Relaxed surfaces of Ru2O5 (C2/c)

Miller indices refer to the conventional cell with roughly a = 12.3 Å, b = 4.8 Å, c = 5.3 Å, beta = 101.9°. A slab's termination, or an adsorbate's site, needn't be the most stable one. Unless it was free, the lattice is the bulk crystal's, which may come from another functional.

A (20-1) slab (20 O and 8 Ru atoms, net moment 0.5 μB), relaxed in r2SCAN:
28
Lattice="4.7098 0 0 2.3549 7.161 0 0 0 25.307" pbc="T T F"
O 3.604 2.116 6.771
Ru 3.545 2.16 8.44
O 1.882 1.973 9.114
O 4.186 3.677 9.17
O 4.292 0.762 9.263
O 3.98 6.291 9.424
Ru 1.15 0.739 10.448
Ru 3.589 4.889 10.542
O 2.69 0.6 11.498
O 5.151 2.117 11.514
O 2.68 3.609 11.512
O 2.714 6.409 11.501
O 5.138 4.919 11.611
Ru 1.244 3.344 12.647
Ru 5.821 6.539 12.66
O 1.927 4.963 13.696
O 4.268 0.605 13.793
O 2.02 2.122 13.809
O 4.35 3.474 13.806
O 4.384 6.274 13.795
Ru 3.476 4.994 14.765
Ru 3.559 1.983 14.859
O 3.084 3.592 15.883
O 5.127 1.96 16.044
O 2.878 6.206 16.137
O 2.828 0.748 16.193
Ru 1.165 0.561 16.867
O 1.106 0.606 18.536

A (20-1) slab with Cl added as an adsorbate (1 Cl, 40 O and 16 Ru atoms, net moment 1.7 μB), relaxed in r2SCAN with the first 40 atoms held:
57
Lattice="2.3549 7.161 0 -9.4196 0 0 0 0 25.307" pbc="T T F"
O -5.818 2.113 5.521
O -1.108 2.113 5.521
Ru -5.875 2.16 7.19
Ru -1.166 2.16 7.19
O -7.537 1.975 7.867
O -2.828 1.975 7.867
O -5.233 3.677 7.92
O -0.524 3.677 7.92
O -5.127 0.762 8.012
O -0.417 0.762 8.012
O -5.438 6.291 8.175
O -0.728 6.291 8.175
Ru -8.27 0.739 9.199
Ru -3.56 0.739 9.199
Ru -5.831 4.889 9.291
Ru -1.121 4.889 9.291
O -6.73 0.601 10.25
O -2.021 0.601 10.25
O -4.269 2.116 10.265
O 0.441 2.116 10.265
O -6.74 3.609 10.261
O -2.031 3.609 10.261
O -6.706 6.408 10.25
O -1.996 6.408 10.25
O -4.283 4.919 10.362
O 0.427 4.919 10.362
Ru -8.176 3.344 11.397
Ru -3.466 3.344 11.397
Ru -3.599 6.539 11.41
Ru 1.111 6.539 11.41
O -7.492 4.963 12.445
O -2.782 4.963 12.445
O -5.15 0.606 12.542
O -0.441 0.606 12.542
O -5.034 6.274 12.546
O -0.324 6.274 12.546
O -7.399 2.121 12.557
O -2.689 2.121 12.557
O -5.068 3.475 12.557
O -0.359 3.475 12.557
Ru -1.227 4.995 13.514
Ru -5.865 2.021 13.588
Ru -1.12 1.977 13.638
Ru -5.941 5.034 13.591
O -6.555 3.563 14.541
O -1.579 3.607 14.646
O -6.923 6.295 14.655
O 0.39 1.775 14.801
O -4.301 2.046 14.786
O -1.78 6.242 14.869
O -1.936 0.814 14.971
O -6.532 0.885 15.011
Ru -8.172 0.315 15.497
Cl -4.499 5.255 15.522
Ru -3.597 0.622 15.605
O -8.413 0.399 17.154
O -3.692 0.673 17.269

A (20-1) slab (40 O and 16 Ru atoms, net moment 1.1 μB), relaxed in r2SCAN with the first 40 atoms held:
56
Lattice="2.3549 7.161 0 -9.4196 0 0 0 0 25.307" pbc="T T F"
O -5.818 2.113 5.521
O -1.108 2.113 5.521
Ru -5.875 2.16 7.19
Ru -1.166 2.16 7.19
O -7.537 1.975 7.867
O -2.828 1.975 7.867
O -5.233 3.677 7.92
O -0.524 3.677 7.92
O -5.127 0.762 8.012
O -0.417 0.762 8.012
O -5.438 6.291 8.175
O -0.728 6.291 8.175
Ru -8.27 0.739 9.199
Ru -3.56 0.739 9.199
Ru -5.831 4.889 9.291
Ru -1.121 4.889 9.291
O -6.73 0.601 10.25
O -2.021 0.601 10.25
O -4.269 2.116 10.265
O 0.441 2.116 10.265
O -6.74 3.609 10.261
O -2.031 3.609 10.261
O -6.706 6.408 10.25
O -1.996 6.408 10.25
O -4.283 4.919 10.362
O 0.427 4.919 10.362
Ru -8.176 3.344 11.397
Ru -3.466 3.344 11.397
Ru -3.599 6.539 11.41
Ru 1.111 6.539 11.41
O -7.492 4.963 12.445
O -2.782 4.963 12.445
O -5.15 0.606 12.542
O -0.441 0.606 12.542
O -5.034 6.274 12.546
O -0.324 6.274 12.546
O -7.399 2.121 12.557
O -2.689 2.121 12.557
O -5.068 3.475 12.557
O -0.359 3.475 12.557
Ru -5.944 4.994 13.515
Ru -1.234 4.994 13.516
Ru -5.86 1.984 13.608
Ru -1.15 1.983 13.608
O -6.34 3.589 14.631
O -1.629 3.59 14.632
O -4.293 1.959 14.795
O 0.417 1.958 14.795
O -6.592 0.746 14.939
O -1.881 0.744 14.939
O -6.536 6.202 14.889
O -1.833 6.204 14.888
Ru -8.254 0.561 15.617
Ru -3.543 0.56 15.616
O -8.308 0.607 17.286
O -3.598 0.605 17.285
